Relaxed structures: Fm-3m KCl(100) on Fm-3m ScN(100)

1 cell of KCl(100) on 2 of ScN(100), with [01-1] along [001]; the film is strained by +2.1% and +2.1% in the plane and −0.3% along its normal. The learned potential PET-MAD placed the film on the substrate, for up to three pairs of terminations. DFT then relaxed up to 6 Å on each side of the interface, with the rest of the substrate held and the rest of the film rigid, and the same atoms of each slab alone.

The interface (6 Cl, 6 K, 20 N and 20 Sc atoms), relaxed in r2SCAN+rVV10:
52
Lattice="3.1844 3.1844 0 -3.1844 3.1844 0 0 0 51.84" pbc="T T F"
N 0 3.183 6.612
Sc -1.592 4.775 6.64
Sc 1.592 4.775 6.64
N 0 6.367 6.612
N 1.591 1.591 8.797
Sc -3.182 3.185 8.813
Sc 0.003 3.185 8.813
N 1.591 4.775 8.797
N 0 0 11.032
Sc -1.592 1.592 11.032
Sc 1.592 1.592 11.032
N 0 3.184 11.032
Sc 0 0 13.284
N -1.592 1.592 13.284
N 1.592 1.592 13.284
Sc 0 3.184 13.284
N 0 0 15.535
Sc -1.592 1.592 15.535
Sc 1.592 1.592 15.535
N 0 3.184 15.535
Sc 0 0 17.787
N -1.592 1.592 17.787
N 1.592 1.592 17.787
Sc 0 3.184 17.787
N 0 0 20.039
Sc -1.592 1.592 20.039
Sc 1.592 1.592 20.039
N 0 3.184 20.039
Sc 0 0 22.266
N -1.592 1.592 22.274
N 1.592 1.592 22.274
Sc 0 3.184 22.286
N 0 0 24.52
Sc -1.592 1.592 24.52
Sc 1.592 1.592 24.52
N 0 3.184 24.523
Sc 0 0 26.627
N -1.591 1.593 26.716
N 1.592 1.592 26.716
Sc 0.001 3.184 26.791
K -3.158 3.196 29.813
Cl 0.02 3.193 29.754
Cl -3.158 3.189 32.863
K 0.026 3.189 32.85
K -3.158 3.186 35.957
Cl 0.027 3.186 35.957
Cl -3.158 3.186 39.068
K 0.027 3.186 39.068
K -3.146 3.195 42.183
Cl 0.021 3.184 42.181
Cl -3.156 3.184 45.291
K 0.029 3.187 45.271

The strained slab of Fm-3m KCl(100) alone (6 Cl and 6 K atoms), relaxed in r2SCAN+rVV10:
12
Lattice="3.1844 3.1844 0 -3.1844 3.1844 0 0 0 28.8" pbc="T T F"
Cl 0.029 3.186 6.632
K -3.155 3.185 6.661
Cl -3.158 3.182 9.73
K 0.027 3.179 9.725
K -3.157 3.182 12.834
Cl 0.028 3.182 12.834
Cl -3.157 3.182 15.945
K 0.028 3.182 15.945
K -3.144 3.19 19.06
Cl 0.022 3.18 19.058
K 0.03 3.182 22.148
Cl -3.155 3.18 22.168
